Relaxed crystal structures

NiP2 (Pnma), relaxed in r2SCAN:
{"group": "Pnma", "cell": {"a": 5.598, "b": 5.722, "c": 5.573}, "sites": [["Ni", "4a", 0, 0, 0], ["P", "8d", 0.3636, 0.0513, 0.8645]]}
